Relaxed structures: R32 Ni3S2(10-11) on Fm-3m Ag(100)

1 cell of Ni3S2(10-11) on 2 of Ag(100), with [01-1-1] along [001]; the film is strained by +2.0% and +1.0% in the plane and −1.4% along its normal. The learned potential PET-MAD placed the film on the substrate, for up to three pairs of terminations. DFT then relaxed up to 6 Å on each side of the interface, with the rest of the substrate held and the rest of the film rigid, and the same atoms of each slab alone.

The interface (12 Ag, 9 Ni and 6 S atoms), relaxed in r2SCAN+rVV10:
27
Lattice="2.8869 2.8869 0 -2.8869 2.8869 0 0 0 35.84" pbc="T T F"
Ag 1.441 1.445 6.839
Ag 1.441 4.332 6.839
Ag -0.002 2.887 8.846
Ag 2.885 2.887 8.846
Ag -1.443 1.445 10.892
Ag 1.444 1.445 10.892
Ag 0.001 2.884 12.93
Ag 0.006 5.765 12.926
Ag -1.434 4.312 14.93
Ag 1.449 4.32 14.97
Ag 0.053 2.826 16.921
Ag 2.862 2.897 17.07
Ni -1.544 1.591 19.009
S -0.757 3.69 19.181
Ni 0.662 2.23 20.027
S -0.789 0.813 21.022
Ni -0.058 4.447 21.119
Ni -1.399 1.54 23.036
S -0.684 3.671 23.094
Ni 0.759 2.23 24.052
S -0.673 0.785 25.003
Ni 0.037 4.422 25.063
Ni -1.295 1.534 26.961
S -0.621 3.696 27.046
Ni 0.796 2.266 28.052
Ni 0.151 4.596 28.893
S -0.701 0.837 29.012

The strained slab of R32 Ni3S2(10-11) alone (9 Ni and 6 S atoms), relaxed in r2SCAN+rVV10:
15
Lattice="2.8869 2.8869 0 -2.8869 2.8869 0 0 0 23.04" pbc="T T F"
S -0.638 3.718 6.538
Ni -1.481 1.685 6.666
Ni 0.751 2.251 7.513
S -0.715 0.797 8.511
Ni -0.047 4.418 8.597
Ni -1.378 1.519 10.504
S -0.662 3.653 10.563
Ni 0.781 2.211 11.522
S -0.651 0.765 12.473
Ni 0.059 4.403 12.533
Ni -1.273 1.515 14.43
S -0.599 3.677 14.516
Ni 0.818 2.247 15.522
Ni 0.173 4.577 16.363
S -0.679 0.817 16.482
